Relaxed surfaces of Mg2Ni4Cr3Mo3O24 (Amm2)

Miller indices refer to the conventional cell with roughly a = 6.2 Å, b = 16.8 Å, c = 8.3 Å. A slab's termination, or an adsorbate's site, needn't be the most stable one. Unless it was free, the lattice is the bulk crystal's, which may come from another functional.

A (001) slab (12 Cr, 8 Mg, 12 Mo, 16 Ni and 96 O atoms), relaxed in r2SCAN with the first 76 atoms held:
144
Lattice="6.2117 0 0 0 16.7893 0 0 0 31.4999" pbc="T T F"
O 1.701 0 11.53
O 4.511 0 11.53
O 1.304 8.395 11.602
O 4.908 8.395 11.602
O 1.301 2.811 11.679
O 4.911 2.811 11.679
O 1.301 13.978 11.679
O 4.911 13.978 11.679
Mo 3.106 0 12.532
Mo 3.106 5.58 12.47
Mo 3.106 11.21 12.47
O 3.106 1.501 13.543
O 3.106 4.098 13.51
O 3.106 7.056 13.498
O 3.106 9.733 13.498
O 3.106 12.692 13.51
O 3.106 15.288 13.543
Ni 1.514 2.8 13.679
Ni 4.698 2.8 13.679
Mg 1.528 8.395 13.689
Mg 4.684 8.395 13.689
Ni 1.514 13.989 13.679
Ni 4.698 13.989 13.679
O 0 1.401 13.879
O 0 4.187 13.922
O 0 6.958 13.923
O 0 9.831 13.923
O 0 12.602 13.922
O 0 15.389 13.879
Cr 0 0 14.837
Cr 0 5.579 14.896
Cr 0 11.211 14.896
O 1.693 2.803 15.644
O 4.519 2.803 15.644
O 1.693 13.986 15.644
O 4.519 13.986 15.644
O 1.701 8.395 15.707
O 4.511 8.395 15.707
O 1.304 0 15.779
O 4.908 0 15.779
O 1.301 5.584 15.856
O 4.911 5.584 15.856
O 1.301 11.206 15.856
O 4.911 11.206 15.856
Mo 3.106 2.815 16.647
Mo 3.106 13.974 16.647
Mo 3.106 8.395 16.709
O 3.106 1.339 17.675
O 3.106 4.297 17.687
O 3.106 6.894 17.72
O 3.106 9.896 17.72
O 3.106 12.492 17.687
O 3.106 15.45 17.675
Mg 1.528 0 17.866
Mg 4.684 0 17.866
Ni 1.514 5.594 17.856
Ni 4.698 5.594 17.856
Ni 1.514 11.195 17.856
Ni 4.698 11.195 17.856
O 0 1.437 18.1
O 0 4.208 18.099
O 0 6.994 18.056
O 0 9.795 18.056
O 0 12.582 18.099
O 0 15.352 18.1
Cr 0 8.395 19.014
Cr 0 2.816 19.074
Cr 0 13.973 19.074
O 1.693 5.592 19.821
O 4.519 5.592 19.821
O 1.693 11.197 19.821
O 4.519 11.197 19.821
O 1.701 0 19.884
O 4.511 0 19.884
O 1.304 8.395 19.956
O 4.908 8.395 19.956
O 1.717 2.868 7.176
O 4.498 2.869 7.177
O 1.717 8.395 7.212
O 4.495 8.395 7.212
O 1.714 13.92 7.177
O 4.494 13.921 7.176
Mo 3.107 2.846 8.148
Mo 3.104 13.943 8.148
Mo 3.106 8.395 8.183
O 3.108 1.288 9.161
O 3.106 6.85 9.246
O 3.106 9.939 9.246
O 3.104 15.501 9.161
O 3.106 4.361 9.258
O 3.105 12.429 9.258
Mg 1.585 0.002 9.549
Mg 4.627 -0.002 9.549
Ni 1.563 5.604 9.568
Ni 4.649 5.605 9.568
Ni 1.563 11.185 9.568
Ni 4.648 11.185 9.568
O 0.001 1.424 9.729
O 0 4.226 9.748
O 0 6.977 9.694
O 0 9.812 9.694
O 0 12.564 9.748
O 6.211 15.365 9.729
Cr 0 8.395 10.645
Cr 0 2.816 10.704
Cr 0 13.974 10.704
O 1.673 5.597 11.5
O 4.539 5.598 11.5
O 1.673 11.192 11.5
O 4.539 11.192 11.5
O 1.321 2.809 20.003
O 4.89 2.809 20.003
O 1.321 13.981 20.003
O 4.89 13.981 20.003
Mo 3.106 5.584 20.839
Mo 3.106 11.205 20.839
Mo 3.106 0 20.899
O 3.106 1.516 21.91
Ni 1.503 2.796 21.946
Ni 4.709 2.796 21.946
O 3.106 4.082 21.865
O 3.106 7.071 21.878
O 3.106 9.718 21.878
O 3.106 12.707 21.865
Ni 1.503 13.994 21.946
Ni 4.709 13.994 21.946
O 3.106 15.273 21.91
Mg 1.5 8.395 21.976
Mg 4.712 8.395 21.976
O 0 1.486 22.246
O 0 15.303 22.246
O 0 4.094 22.258
O 0 7.04 22.325
O 0 9.749 22.325
O 0 12.696 22.258
Cr 0 0 23.18
Cr 0 5.554 23.231
Cr 0 11.235 23.231
O 1.297 0 24.067
O 4.914 0 24.067
O 1.295 5.529 24.124
O 4.917 5.529 24.124
O 1.295 11.261 24.124
O 4.916 11.26 24.124

A (010) slab (6 Cr, 4 Mg, 6 Mo, 8 Ni and 48 O atoms), relaxed in r2SCAN:
72
Lattice="6.2117 0 0 0 8.3542 0 0 0 31.5687" pbc="T T F"
O 3.107 8.054 7.26
O 0.003 0.386 7.501
O 1.67 5.942 8.477
O 4.541 5.94 8.476
Mo 3.106 7.016 8.581
Cr 0.001 1.327 8.747
O 1.337 2.319 8.683
O 4.874 2.317 8.681
Ni 1.49 4.162 9.027
Ni 4.72 4.16 9.026
O 3.105 4.077 10.13
O 3.107 8.011 10.131
O 0.001 0.338 10.154
O 6.21 4.365 10.267
Mg 1.549 0.004 11.45
Mg 4.664 0.005 11.451
O 1.707 2.03 11.601
O 4.505 2.031 11.599
Mo 3.106 3.026 11.64
O 1.31 6.282 11.608
O 4.901 6.282 11.61
Cr 0 5.362 11.662
O 3.106 8.168 12.856
O 0 0.27 12.998
O 0 4.405 13.05
O 3.106 4.035 13.133
Cr 0 1.229 14.373
O 1.303 2.192 14.391
O 4.909 2.192 14.391
Ni 1.517 4.192 14.444
Ni 4.695 4.191 14.444
O 1.699 6.16 14.386
O 4.513 6.16 14.387
Mo 3.106 7.173 14.354
O 3.106 4.044 15.736
O 0 0.245 15.764
O 0 4.422 15.804
O 3.106 8.221 15.833
Ni 1.517 0.014 17.125
Ni 4.695 0.014 17.125
O 1.699 1.983 17.182
O 4.513 1.983 17.182
Mo 3.106 2.996 17.214
Cr 0 5.406 17.196
O 1.303 6.369 17.177
O 4.909 6.369 17.178
O 3.106 8.212 18.436
O 0 0.228 18.519
O 0 4.447 18.571
O 3.106 3.991 18.713
Cr 0 1.185 19.907
Mo 3.106 7.204 19.929
O 1.31 2.105 19.96
O 4.901 2.105 19.959
O 1.707 6.207 19.968
O 4.505 6.208 19.97
Mg 1.549 4.181 20.119
Mg 4.664 4.182 20.118
O 6.21 0.187 21.302
O 3.107 3.834 21.438
O 0.001 4.515 21.415
O 3.105 8.254 21.439
Ni 1.49 8.34 22.542
Ni 4.72 8.337 22.543
Cr 0.001 5.504 22.822
O 1.337 6.496 22.886
O 4.874 6.494 22.888
Mo 3.106 2.839 22.987
O 1.67 1.765 23.092
O 4.541 1.763 23.093
O 0.003 4.563 24.068
O 3.107 3.877 24.309

A (100) slab (12 Cr, 8 Mg, 12 Mo, 16 Ni and 96 O atoms), relaxed in r2SCAN with the first 54 atoms held:
144
Lattice="8.3542 0 0 0 16.7893 0 0 0 27.0174" pbc="T T F"
Mo 3.031 0 11.924
O 8.175 1.339 11.924
O 4.042 1.501 11.924
Mo 7.146 2.815 11.924
O 4.009 4.098 11.924
O 8.186 4.297 11.924
Mo 2.969 5.58 11.924
O 8.219 6.894 11.924
O 3.997 7.056 11.924
Mo 7.208 8.395 11.924
O 3.997 9.733 11.924
O 8.219 9.896 11.924
Mo 2.969 11.21 11.924
O 8.186 12.492 11.924
O 4.009 12.692 11.924
Mo 7.146 13.974 11.924
O 4.042 15.288 11.924
O 8.175 15.45 11.924
O 2.029 0 13.329
O 6.143 2.803 13.337
O 1.966 5.592 13.337
O 6.206 8.395 13.329
O 1.966 11.197 13.337
O 6.143 13.986 13.337
Mg 0.011 0 13.502
Ni 4.178 2.8 13.516
Ni 0.001 5.594 13.516
Mg 4.188 8.395 13.502
Ni 0.001 11.195 13.516
Ni 4.178 13.989 13.516
O 6.278 0 13.726
O 2.178 2.811 13.729
O 6.355 5.584 13.729
O 2.101 8.395 13.726
O 6.355 11.206 13.729
O 2.178 13.978 13.729
Cr 5.336 0 15.03
O 0.245 1.437 15.03
O 4.378 1.401 15.03
Cr 1.218 2.816 15.03
O 0.244 4.208 15.03
O 4.421 4.187 15.03
Cr 5.395 5.579 15.03
O 0.201 6.994 15.03
O 4.422 6.958 15.03
Cr 1.159 8.395 15.03
O 0.201 9.795 15.03
O 4.422 9.831 15.03
Cr 5.395 11.211 15.03
O 0.244 12.582 15.03
O 4.421 12.602 15.03
Cr 1.218 13.973 15.03
O 0.245 15.352 15.03
O 4.378 15.389 15.03
O 1.681 8.395 7.141
O 6.01 0 7.255
O 6.173 5.479 7.323
O 6.173 11.311 7.323
O 2.037 2.87 7.361
O 2.037 13.92 7.361
Ni 3.817 2.816 7.653
Ni 3.818 13.973 7.653
Mg 3.509 8.394 7.773
Cr 5.299 0 8.651
Cr 5.392 5.562 8.678
O 4.452 6.978 8.707
Cr 1.008 8.395 8.671
O 4.452 9.811 8.706
Cr 5.392 11.227 8.677
O 4.343 1.423 8.801
Cr 1.16 2.844 8.829
O 4.389 4.165 8.828
O 4.388 12.624 8.828
Cr 1.16 13.946 8.829
O 4.343 15.366 8.801
O 0.223 1.522 8.915
O 0.223 15.267 8.915
O 0.215 4.163 8.962
O 0.128 7.061 8.962
O 0.128 9.728 8.961
O 0.215 12.626 8.962
O 2.357 8.395 9.632
O 6.349 0 9.867
O 6.392 5.586 9.951
O 6.392 11.203 9.95
O 2.225 2.819 10.061
O 2.225 13.97 10.061
Mg 0.022 0 10.258
Ni 8.346 5.597 10.298
Ni 8.346 11.193 10.298
Ni 4.18 2.802 10.386
Mg 4.242 8.395 10.395
Ni 4.18 13.988 10.386
O 2.041 0 10.513
O 6.132 2.798 10.514
O 1.972 5.62 10.512
O 6.21 8.395 10.513
O 1.972 11.169 10.512
O 6.132 13.991 10.514
O 6.281 0 16.336
O 2.174 2.797 16.33
O 6.369 5.588 16.325
O 2.088 8.395 16.339
O 6.369 11.202 16.325
O 2.174 13.993 16.33
Mg 8.296 0 16.538
Ni 4.18 2.8 16.546
Ni 8.347 5.597 16.505
Ni 8.347 11.193 16.504
Ni 4.18 13.99 16.546
Mg 4.162 8.394 16.619
O 6.106 2.809 16.81
O 6.105 13.979 16.81
O 1.914 5.607 16.856
O 6.138 8.394 16.881
O 1.914 11.182 16.856
O 1.808 -0.001 17.226
O 4.151 1.438 18.005
O 4.066 4.164 17.977
O 4.062 12.628 17.979
O 4.154 15.354 18.004
O 8.172 4.298 18.132
O 4.043 6.989 18.073
O 4.046 9.803 18.07
O 8.174 12.493 18.13
Mo 3.048 5.566 18.184
O 8.192 6.895 18.176
O 8.19 9.896 18.177
Mo 3.048 11.223 18.183
Mo 3.204 0 18.294
O 8.063 1.345 18.287
Mo 7.053 2.85 18.266
Mo 7.144 8.395 18.281
Mo 7.052 13.939 18.266
O 8.061 15.445 18.288
Mg 0.572 0 19.319
Ni 0.367 5.573 19.391
Ni 0.367 11.218 19.391
O 6.189 2.962 19.72
O 6.19 13.823 19.72
O 2.129 5.513 19.783
O 6.305 8.393 19.752
O 2.129 11.272 19.783
O 2.384 0 19.906

A (011) slab (12 Cr, 8 Mg, 12 Mo, 16 Ni and 96 O atoms), relaxed in r2SCAN with the first 72 atoms held:
144
Lattice="6.2117 0 0 0 18.7529 0 0 0 30.5306" pbc="T T F"
Mo 3.106 0.663 11.647
Mo 3.106 10.04 11.647
O 3.106 2.443 11.909
O 3.106 11.819 11.909
O 1.301 7.208 12.171
O 4.911 7.208 12.171
O 1.301 16.585 12.171
O 4.911 16.585 12.171
O 0 2.544 12.333
O 0 11.921 12.333
O 3.106 9.176 13.238
O 3.106 18.553 13.238
O 1.701 4.625 13.29
O 4.511 4.625 13.29
O 1.701 14.002 13.29
O 4.511 14.002 13.29
O 0 0.063 13.567
O 0 9.44 13.567
Cr 0 1.743 13.819
Cr 0 11.12 13.819
Ni 1.514 8.09 13.967
Ni 4.698 8.09 13.967
Ni 1.514 17.466 13.967
Ni 4.698 17.466 13.967
Mo 3.106 5.072 14.187
Mo 3.106 14.448 14.187
O 3.106 6.866 14.424
O 3.106 16.243 14.424
O 1.301 2.175 14.676
O 4.911 2.175 14.676
O 1.301 11.552 14.676
O 4.911 11.552 14.676
O 0 6.926 14.769
O 0 16.303 14.769
O 1.693 8.968 15.725
O 4.519 8.968 15.725
O 1.693 18.344 15.725
O 4.519 18.344 15.725
O 3.106 4.178 15.761
O 3.106 13.555 15.761
O 0 4.418 16.017
O 0 13.794 16.017
Cr 0 6.099 16.251
Cr 0 15.475 16.251
Ni 1.514 3.076 16.462
Ni 4.698 3.076 16.462
Ni 1.514 12.452 16.462
Ni 4.698 12.452 16.462
Mo 3.106 0.049 16.618
Mo 3.106 9.426 16.618
O 3.106 1.839 16.889
O 3.106 11.216 16.889
O 1.304 6.518 17.094
O 4.908 6.518 17.094
O 1.304 15.895 17.094
O 4.908 15.895 17.094
O 0 1.943 17.297
O 0 11.319 17.297
O 1.693 3.949 18.222
O 4.519 3.949 18.222
O 3.106 8.562 18.196
O 1.693 13.325 18.222
O 4.519 13.325 18.222
O 3.106 17.938 18.196
O 0 8.839 18.532
O 0 18.215 18.532
Cr 0 1.131 18.79
Cr 0 10.507 18.79
Mg 1.528 7.448 18.963
Mg 4.684 7.448 18.963
Mg 1.528 16.825 18.963
Mg 4.684 16.825 18.963
O 0 2.858 7.34
O 0 12.235 7.34
O 1.723 5.38 8.087
O 4.488 5.38 8.087
O 1.723 14.756 8.087
O 4.489 14.756 8.087
O 0 0.443 8.52
O 0 9.82 8.52
Cr 0 2.232 8.771
Cr 0 11.608 8.771
Mo 3.106 5.786 8.974
Mo 3.106 15.163 8.974
O 3.106 7.717 9.089
Ni 1.417 8.663 9.112
Ni 4.795 8.663 9.112
O 3.106 17.094 9.089
Ni 1.417 18.04 9.112
Ni 4.795 18.04 9.112
O 1.317 2.724 9.603
O 4.894 2.724 9.603
O 1.317 12.1 9.603
O 4.894 12.1 9.603
O 0 7.493 9.798
O 0 16.869 9.798
O 3.106 4.898 10.597
O 3.106 14.274 10.597
O 1.686 0.21 10.759
O 4.526 0.21 10.759
O 1.686 9.587 10.759
O 4.526 9.587 10.759
O 0 5.093 11.09
O 0 14.469 11.09
Cr 0 6.74 11.34
Cr 0 16.117 11.34
Mg 1.565 3.742 11.378
Mg 4.647 3.742 11.378
Mg 1.565 13.119 11.378
Mg 4.647 13.119 11.378
Mo 3.106 4.44 19.089
Mo 3.106 13.816 19.089
O 3.106 6.197 19.315
O 3.106 15.573 19.315
O 1.326 1.535 19.629
O 4.885 1.535 19.629
O 1.326 10.911 19.629
O 4.885 10.911 19.629
O 0 6.151 19.743
O 0 15.527 19.743
O 3.106 3.649 20.741
O 3.106 13.025 20.741
O 1.692 8.325 20.796
O 4.52 8.325 20.796
O 1.692 17.702 20.796
O 4.52 17.702 20.796
O 0 3.5 21.175
Cr 0 5.322 21.241
O 0 12.877 21.175
Cr 0 14.698 21.241
Ni 1.637 2.49 21.267
Ni 4.575 2.49 21.267
Ni 1.637 11.866 21.267
Ni 4.575 11.866 21.267
Mo 3.106 8.847 21.7
Mo 3.106 18.223 21.7
O 3.106 1.386 21.906
O 3.106 10.762 21.906
O 1.294 5.694 22.048
O 4.918 5.694 22.048
O 1.294 15.071 22.048
O 4.918 15.071 22.048
O 3.106 8.164 23.244
O 3.106 17.54 23.244
